Relaxed surfaces of Cs4Sb3Bi (P21)

Miller indices refer to the conventional cell with roughly a = 7.8 Å, b = 7.5 Å, c = 13.5 Å, beta = 90.2°. A slab's termination, or an adsorbate's site, needn't be the most stable one. Unless it was free, the lattice is the bulk crystal's, which may come from another functional.

A (001) slab (2 Bi, 8 Cs and 6 Sb atoms), relaxed in r2SCAN with the first 6 atoms held:
16
Lattice="7.5307 0 0 0 7.7591 0 0 0 28.9327" pbc="T T F"
Cs 6.341 1.114 12.241
Bi 4.319 4.487 12.671
Cs 0.555 4.57 13.992
Cs 3.191 0.626 14.918
Sb 6.966 0.477 16.311
Cs 4.971 4.946 16.773
Cs 4.449 2.931 8.393
Bi 0.598 3.265 9.529
Cs 2.371 6.635 10.036
Sb 6.265 5.337 10.588
Sb 2.536 2.392 11.577
Sb 1.238 6.253 17.387
Sb 5.031 1.347 18.286
Cs 1.39 2.672 18.821
Sb 3.166 7.137 19.327
Cs 6.833 6.782 20.55

A (10-1) slab (4 Bi, 16 Cs and 12 Sb atoms), relaxed in r2SCAN:
32
Lattice="7.5307 0 0 0 15.4868 0 0 0 29.08" pbc="T T F"
Cs 6.173 13.744 8.288
Cs 7.137 3.55 9.15
Cs 4.969 7.944 9.255
Sb 2.452 13.67 9.553
Sb 3.272 4.681 9.966
Sb 1.294 6.796 10.061
Cs 0.613 10.558 10.804
Bi 4.311 11.804 10.97
Bi 0.516 15.156 11.274
Cs 4.232 0.917 11.638
Sb 5.084 4.683 12.187
Sb 7.005 6.834 12.32
Sb 6.225 13.29 12.69
Cs 1.268 3.521 13.06
Cs 3.186 7.826 13.269
Cs 2.512 13.266 14.126
Cs 6.278 10.064 14.954
Cs 6.951 0.018 15.811
Cs 5.033 4.323 16.02
Sb 2.46 10.041 16.39
Sb 3.24 1.01 16.76
Sb 1.318 3.161 16.893
Cs 0.466 6.927 17.442
Bi 4.282 8.174 17.806
Bi 0.545 11.527 18.11
Cs 4.378 12.773 18.276
Sb 5.059 1.048 19.019
Sb 7.038 3.163 19.114
Sb 6.218 9.661 19.527
Cs 1.203 15.387 19.825
Cs 3.371 4.294 19.93
Cs 2.408 9.587 20.792

A (001) slab (4 Bi, 16 Cs and 12 Sb atoms), relaxed in r2SCAN with the first 10 atoms held:
32
Lattice="7.7591 0 0 0 15.0614 0 0 0 29.8583" pbc="T T F"
Bi 4.487 3.211 12.671
Bi 4.487 10.742 12.671
Cs 4.57 6.976 13.992
Cs 4.57 14.506 13.992
Cs 0.626 4.34 14.918
Cs 0.626 11.871 14.918
Sb 0.477 0.565 16.311
Sb 0.477 8.095 16.311
Cs 4.946 2.56 16.773
Cs 4.946 10.091 16.773
Cs 2.939 3.061 8.382
Bi 3.217 6.911 9.536
Bi 3.31 14.438 9.578
Cs 6.57 12.379 9.681
Cs 6.629 5.163 10.006
Sb 5.347 1.245 10.608
Sb 5.21 8.764 10.591
Sb 2.361 4.985 11.598
Sb 2.391 12.573 11.607
Cs 1.079 8.911 11.93
Cs 1.079 1.207 12.19
Sb 6.283 6.318 17.426
Sb 6.321 13.816 17.531
Sb 1.36 2.491 18.273
Sb 1.373 9.979 18.324
Cs 2.637 13.837 18.59
Cs 2.725 6.077 18.78
Sb 7.164 4.341 19.324
Sb 7.224 11.862 19.497
Cs 6.849 0.772 20.682
Cs 7.034 7.951 20.709
Cs 3.356 10.993 21.341

A (101) slab (4 Bi, 16 Cs and 12 Sb atoms), relaxed in r2SCAN:
32
Lattice="7.5307 0 0 0 15.6182 0 0 0 28.8853" pbc="T T F"
Cs 5.118 5.574 8.302
Cs 4.186 0.29 9.075
Cs 6.348 11.414 9.234
Sb 1.3 5.695 9.585
Bi 0.484 14.808 9.778
Sb 2.496 12.624 9.95
Cs 3.119 8.854 10.65
Sb 6.972 7.534 10.88
Sb 3.234 4.341 11.286
Cs 7.047 3.02 11.71
Sb 6.241 14.858 12.122
Bi 4.282 12.635 12.326
Sb 5.061 6.175 12.575
Cs 2.522 0.447 12.93
Cs 0.56 11.667 13.193
Cs 1.264 6.266 14.015
Cs 5.03 9.352 14.87
Cs 4.326 3.951 15.692
Cs 6.288 15.171 15.955
Sb 1.296 9.443 16.311
Bi 0.517 2.983 16.559
Sb 2.475 0.76 16.763
Cs 3.282 12.598 17.175
Sb 6.999 11.277 17.6
Sb 3.207 8.084 18.006
Cs 6.885 6.765 18.235
Sb 6.261 2.995 18.935
Bi 4.25 0.81 19.108
Sb 5.065 9.923 19.301
Cs 2.583 4.204 19.651
Cs 0.421 15.329 19.81
Cs 1.352 10.044 20.584

A (100) slab (4 Bi, 16 Cs and 12 Sb atoms), relaxed in r2SCAN with the first 16 atoms held:
32
Lattice="7.5307 0 0 0 13.4789 0 0 0 33.5297" pbc="T T F"
Sb 1.226 7.126 13.405
Cs 2.576 1.139 13.699
Cs 6.956 3.82 14.16
Sb 3.201 5.215 14.296
Sb 6.966 8.264 15.352
Cs 3.191 9.659 15.487
Cs 6.341 12.34 15.949
Sb 4.991 6.353 16.243
Sb 2.553 13.064 17.244
Cs 1.206 5.709 17.581
Cs 4.32 2.932 17.985
Bi 0.554 1.612 18.08
Bi 4.319 11.943 19.326
Cs 0.555 10.623 19.422
Cs 4.971 7.846 19.826
Sb 6.319 0.491 20.163
Cs 6.173 12.552 8.238
Sb 2.472 12.987 9.446
Cs 4.191 2.854 10.296
Bi 0.515 1.545 10.387
Bi 4.317 11.859 11.516
Cs 0.617 10.683 11.876
Cs 4.943 7.77 12.146
Sb 6.238 0.453 12.442
Sb 1.307 7.231 21.112
Cs 2.602 1.219 21.377
Cs 6.893 4.021 21.693
Sb 3.208 5.262 22.054
Sb 7.008 8.306 23.044
Cs 3.368 9.718 23.177
Sb 5.061 6.383 24.012
Cs 1.358 5.988 25.252
